Relaxed structures from a DFT study of these cases:
- an O dangling bond (backed by two Al) with F in place of the O near the interface of amorphous Al2O3 on monolayer MoS2
- an O dangling bond (backed by two Al) near the interface of amorphous Al2O3 on monolayer MoS2

They can include metastable forms and reference structures, such as a clean host or a free molecule. Learned potentials proposed many of the starting structures, and made any amorphous part.

A periodic cell (Al60FH7Mo16O93S32, charge +2), relaxed in r2SCAN+rVV10:
209
Lattice="12.6898 0 0 0 10.9897 0 0 0 19.6064" pbc="T T T"
S 3.701 1.493 1.541
S 6.875 1.492 1.549
S 5.287 4.233 1.545
S 11.636 4.235 1.548
S 0.528 6.98 1.53
S 3.712 6.975 1.531
S 6.875 6.982 1.548
S 10.038 6.991 1.547
S 2.124 9.729 1.544
S 5.296 9.731 1.538
S 0.505 1.498 1.622
S 10.044 1.488 1.56
S 2.112 4.237 1.572
S 8.459 4.235 1.553
S 8.458 9.735 1.55
S 11.606 9.735 1.558
Mo 2.122 0.573 3.101
Mo 5.284 0.574 3.096
Mo 8.452 0.573 3.109
Mo 11.619 0.563 3.127
Mo 0.526 3.34 3.14
Mo 3.704 3.322 3.108
Mo 6.869 3.322 3.106
Mo 10.047 3.326 3.109
Mo 2.121 6.076 3.091
Mo 5.287 6.062 3.098
Mo 8.457 6.067 3.102
Mo 11.63 6.074 3.093
Mo 0.516 8.81 3.083
Mo 3.716 8.803 3.086
Mo 6.874 8.818 3.1
Mo 10.038 8.819 3.112
S 3.706 1.484 4.648
S 11.622 4.26 4.64
S 0.533 6.989 4.639
S 10.046 6.987 4.65
S 2.116 9.701 4.605
S 5.286 9.732 4.65
S 0.534 1.486 4.669
S 6.864 1.49 4.661
S 10.038 1.492 4.66
S 5.288 4.237 4.661
S 8.455 4.238 4.662
S 2.13 4.263 4.66
S 3.709 6.982 4.651
S 6.869 6.985 4.653
S 8.453 9.732 4.665
S 11.632 9.713 4.663
H 1.882 10.62 6.578
H 8.299 7.042 6.775
H 9.138 2.372 7.21
H 3.251 2.375 7.28
O 2.269 2.676 7.295
O 11.354 3.606 7.302
O 2.287 10.938 7.396
O 10.539 9.221 7.644
O 4.717 2.083 7.739
O 11.634 6.662 7.663
O 8.505 6.953 7.716
O 12.352 0.7 7.792
O 0.751 8.962 7.821
O 9.489 1.793 7.894
O 6.639 4.607 7.996
O 1.061 5.404 8.022
O 3.838 4.831 8.079
Al 11.991 4.982 8.105
Al 1.362 1.354 8.161
Al 11.337 2.138 8.223
Al 10.213 7.617 8.186
Al 12.007 9.945 8.196
Al 0.779 7.212 8.278
O 2.721 7.626 8.286
Al 5.237 3.654 8.383
Al 2.173 4.094 8.432
O 4.535 9.936 8.421
Al 2.543 9.432 8.453
Al 7.111 6.126 8.616
O 5.603 7.181 8.574
Al 5.153 0.659 8.678
Al 3.942 6.458 8.749
O 6.817 1.135 9.104
O 0.483 2.805 9.094
Al 8.527 1.483 9.38
Al 5.521 8.772 9.37
O 2.344 1.15 9.625
O 11.545 4.923 9.836
O 10.086 7.316 9.893
O 10.91 2.014 9.98
O 0.229 7.384 9.976
O 12.018 9.978 9.986
O 9.358 0.12 10.143
O 2.58 3.796 10.129
O 5.218 3.43 10.174
O 6.885 9.404 10.236
O 2.156 9.71 10.216
O 7.588 6.254 10.318
O 4.843 0.601 10.484
O 3.672 6.204 10.503
Al 1.55 2.415 10.605
O 7.997 2.642 10.634
Al 11.686 3.417 10.733
Al 11.196 0.353 10.806
Al 11.513 6.507 10.755
Al 3.115 0.211 10.944
Al 6.183 1.973 10.857
O 4.643 8.611 10.889
Al 0.582 8.907 10.898
Al 3.954 4.493 11.094
Al 8.228 10.177 11.076
Al 8.91 7.235 11.322
O 0.183 0.951 11.36
Al 3.414 7.592 11.63
Al 5.617 10.005 11.743
O 0.443 3.286 11.8
Al 6.809 5.685 11.789
O 9.158 8.919 11.857
O 7.038 0.246 11.981
O 2.583 1.722 12.116
Al 8.793 3.198 12.075
O 10.496 3.647 12.056
O 10.221 6.329 12.102
O 1.754 7.988 12.123
O 12.547 5.759 12.231
O 5.291 5.017 12.267
O 12.041 8.476 12.291
O 3.899 10.41 12.417
O 10.636 10.908 12.489
O 5.848 2.344 12.62
O 2.841 4.432 12.621
O 7.677 4.395 12.702
O 7.708 6.877 12.747
Al 0.756 1.577 12.909
Al 10.557 9.19 13.047
Al 0.975 4.481 13.077
Al 10.913 5.051 13.115
Al 0.453 7.225 13.121
O 8.799 1.871 13.206
O 6.187 9.084 13.189
O 3.994 7.172 13.316
Al 7.06 1.309 13.613
Al 3.191 2.758 13.599
Al 10.298 1.117 13.707
Al 6.06 3.883 13.685
O 1.401 0.079 13.794
Al 3.14 10.874 13.877
Al 3.356 5.644 14.018
O 11.988 1.605 14.064
O 1.454 2.909 14.112
Al 8.068 5.817 14.123
O 1.532 5.933 14.131
Al 4.887 8.443 14.163
O 12.156 4.408 14.297
O 9.614 4.922 14.333
O 4.311 3.945 14.472
O 9.429 8.725 14.481
O 12.066 7.198 14.647
O 3.728 1.352 14.655
O 6.851 2.679 14.823
O 6.518 5.321 14.823
Al 7.477 9.184 14.758
O 6.948 10.954 14.79
O 3.631 9.537 14.937
O 11.694 9.793 14.862
Al 0.227 0.019 15.09
O 9.77 0.488 15.217
Al 12.573 2.891 15.372
O 6.005 8.285 15.495
Al 0.04 5.699 15.657
O 8.42 6.663 15.742
O 3.61 5.909 15.829
Al 10.099 7.182 15.776
Al 9.898 4.415 16.044
Al 12.517 8.428 15.964
Al 10.004 9.857 16.026
O 10.787 2.885 16.212
Al 4.42 4.381 16.236
O 1.1 9.7 16.24
O 0.467 1.349 16.255
Al 4.072 1.484 16.415
O 10.997 5.738 16.417
O 0.667 4.171 16.463
Al 2.851 9.583 16.517
O 8.217 9.696 16.46
Al 7.066 0.106 16.621
Al 7.017 2.826 16.588
Al 7.075 5.584 16.612
O 0.948 7.067 16.604
Al 9.847 1.465 16.677
O 3.352 3.069 16.827
O 8.324 4.207 16.788
O 10.883 8.418 16.764
O 5.733 1.351 16.875
O 8.158 1.513 17.139
O 5.896 4.151 17.067
Al 2.611 6.666 17.123
O 2.985 0.259 17.188
Al 5.529 8.128 17.176
O 3.619 8.195 17.327
O 10.568 0.066 17.483
Al 1.955 3.874 17.608
F 5.889 9.805 17.633
Al 1.336 0.823 17.67
O 6.305 6.728 17.709
H 11.314 10.938 18.093
O 2.559 5.351 18.241
O 1.496 2.406 18.554
H 0.45 9.902 18.745
O 0.405 10.86 18.781
H 0.96 2.435 19.36

A periodic cell (Al60FH7Mo16O93S32), relaxed in HSE06+D3(BJ):
209
Lattice="12.6898 0 0 0 10.9897 0 0 0 19.6064" pbc="T T T"
S 0.39 1.71 1.628
S 3.591 1.694 1.571
S 6.753 1.692 1.571
S 9.924 1.692 1.576
S 1.992 4.436 1.593
S 5.167 4.435 1.573
S 8.337 4.439 1.569
S 11.52 4.44 1.567
S 0.416 7.185 1.554
S 3.595 7.177 1.568
S 6.752 7.184 1.579
S 9.917 7.195 1.568
S 2.015 9.926 1.583
S 5.178 9.927 1.572
S 8.336 9.932 1.575
S 11.486 9.934 1.582
Mo 2.003 0.783 3.108
Mo 5.17 0.771 3.109
Mo 8.336 0.774 3.11
Mo 11.504 0.771 3.123
Mo 0.406 3.543 3.139
Mo 3.584 3.521 3.118
Mo 6.754 3.522 3.114
Mo 9.93 3.533 3.107
Mo 2.001 6.275 3.105
Mo 5.169 6.261 3.116
Mo 8.341 6.267 3.109
Mo 11.516 6.278 3.092
Mo 0.396 9.012 3.096
Mo 3.601 9.003 3.109
Mo 6.758 9.018 3.118
Mo 9.92 9.021 3.12
S 3.588 1.684 4.641
S 9.92 1.702 4.64
S 11.504 4.473 4.636
S 0.409 7.189 4.636
S 9.933 7.184 4.64
S 1.99 9.916 4.602
S 0.41 1.693 4.657
S 6.752 1.69 4.651
S 5.169 4.431 4.656
S 8.344 4.436 4.651
S 2.003 4.456 4.659
S 3.585 7.178 4.653
S 6.757 7.182 4.652
S 5.171 9.933 4.654
S 8.339 9.938 4.66
S 11.515 9.928 4.652
H 1.977 10.632 6.595
H 8.342 6.972 6.778
H 9.05 1.961 7.061
H 3.216 2.321 7.332
O 11.398 3.505 7.333
O 2.251 2.625 7.372
O 2.273 10.894 7.475
O 11.662 6.567 7.697
O 8.524 6.887 7.721
O 10.566 9.131 7.667
O 12.351 0.638 7.841
O 4.725 2.04 7.787
O 9.455 1.641 7.867
O 0.756 8.885 7.868
O 6.636 4.567 8.016
O 3.855 4.787 8.116
Al 12.02 4.88 8.125
O 1.083 5.336 8.068
Al 1.341 1.309 8.24
Al 11.249 2.025 8.168
Al 10.244 7.539 8.191
Al 12.006 9.866 8.228
Al 0.773 7.134 8.305
O 2.732 7.57 8.324
Al 5.251 3.607 8.41
O 4.556 9.899 8.428
Al 2.204 4.049 8.484
Al 2.512 9.368 8.479
Al 7.123 6.078 8.613
O 5.616 7.138 8.587
Al 5.163 0.614 8.699
Al 3.96 6.413 8.773
O 6.832 1.083 9.132
O 0.511 2.765 9.217
Al 8.553 1.404 9.4
Al 5.522 8.731 9.367
O 2.362 1.101 9.675
O 10.875 1.929 9.925
O 11.584 4.822 9.854
O 10.114 7.208 9.894
O 0.239 7.307 10.006
O 12.034 9.907 10.012
O 9.369 0.039 10.159
O 5.265 3.389 10.2
O 2.641 3.756 10.165
O 6.884 9.358 10.235
O 2.162 9.649 10.242
O 7.604 6.199 10.313
O 4.865 0.538 10.507
O 3.709 6.161 10.529
O 8.038 2.582 10.628
Al 1.628 2.385 10.658
Al 11.804 3.264 10.671
Al 11.536 6.393 10.745
Al 11.227 0.294 10.805
Al 6.224 1.927 10.852
O 4.647 8.574 10.884
Al 0.581 8.842 10.906
Al 3.132 0.137 10.951
Al 4.008 4.451 11.11
Al 8.236 10.101 11.074
Al 8.949 7.143 11.311
O 0.149 0.953 11.383
Al 3.421 7.562 11.628
Al 5.636 9.971 11.72
O 0.513 3.256 11.837
Al 6.851 5.617 11.784
O 9.176 8.836 11.827
O 7.072 0.194 11.971
O 10.578 3.531 12.018
O 2.621 1.67 12.147
Al 8.863 3.131 12.051
O 10.25 6.226 12.095
O 1.762 7.929 12.129
O 12.575 5.702 12.244
O 5.333 4.973 12.285
O 12.06 8.426 12.316
O 3.914 10.348 12.419
O 10.65 10.839 12.487
O 5.898 2.29 12.61
O 2.886 4.388 12.64
O 7.73 4.323 12.666
O 7.758 6.8 12.733
Al 0.761 1.555 12.909
Al 10.556 9.128 13.009
Al 1.016 4.441 13.091
Al 10.968 4.937 13.076
Al 0.461 7.17 13.12
O 8.847 1.812 13.185
O 6.223 9.043 13.15
O 4.015 7.146 13.306
Al 7.111 1.262 13.586
Al 3.213 2.717 13.615
Al 10.339 1.058 13.696
Al 6.105 3.82 13.672
O 1.42 0.047 13.778
Al 3.155 10.85 13.862
Al 3.399 5.605 13.998
O 12.014 1.56 14.075
O 1.488 2.866 14.131
Al 8.14 5.722 14.082
O 1.565 5.893 14.127
Al 4.919 8.43 14.121
O 12.2 4.353 14.298
O 9.665 4.796 14.293
O 9.46 8.687 14.444
O 4.359 3.886 14.466
O 3.755 1.31 14.652
O 12.084 7.15 14.653
Al 7.507 9.149 14.718
O 6.901 2.62 14.799
O 6.587 5.251 14.786
O 6.984 10.912 14.756
O 3.683 9.523 14.916
O 11.721 9.759 14.897
Al 0.274 10.951 15.09
O 9.794 0.441 15.2
Al 12.61 2.836 15.374
O 6.042 8.244 15.442
Al 0.074 5.645 15.649
O 8.504 6.572 15.682
Al 10.17 7.118 15.73
O 3.657 5.859 15.792
Al 9.937 4.349 16.015
Al 12.549 8.385 15.971
Al 10.04 9.801 15.997
O 0.513 1.296 16.247
O 10.826 2.824 16.217
Al 4.452 4.333 16.224
O 1.166 9.623 16.16
Al 4.11 1.433 16.403
O 11.035 5.668 16.392
O 8.246 9.642 16.415
O 0.704 4.119 16.461
Al 2.893 9.54 16.487
Al 7.112 0.058 16.576
Al 7.057 2.768 16.557
Al 7.127 5.518 16.56
O 0.98 7.008 16.59
Al 9.885 1.399 16.665
O 10.903 8.351 16.742
O 5.772 1.291 16.843
O 3.393 3.016 16.81
O 8.364 4.143 16.757
O 5.938 4.091 17.026
O 8.192 1.458 17.11
Al 2.651 6.62 17.079
Al 5.575 8.068 17.12
O 3.015 0.211 17.177
O 3.662 8.143 17.271
O 10.586 10.984 17.462
Al 2.002 3.832 17.596
O 6.351 6.667 17.627
F 5.926 9.734 17.597
Al 1.38 0.804 17.67
H 11.355 10.84 18.039
O 2.638 5.303 18.181
O 1.557 2.378 18.549
O 0.356 10.829 18.652
H 0.653 10.141 19.243
H 1.038 2.387 19.368
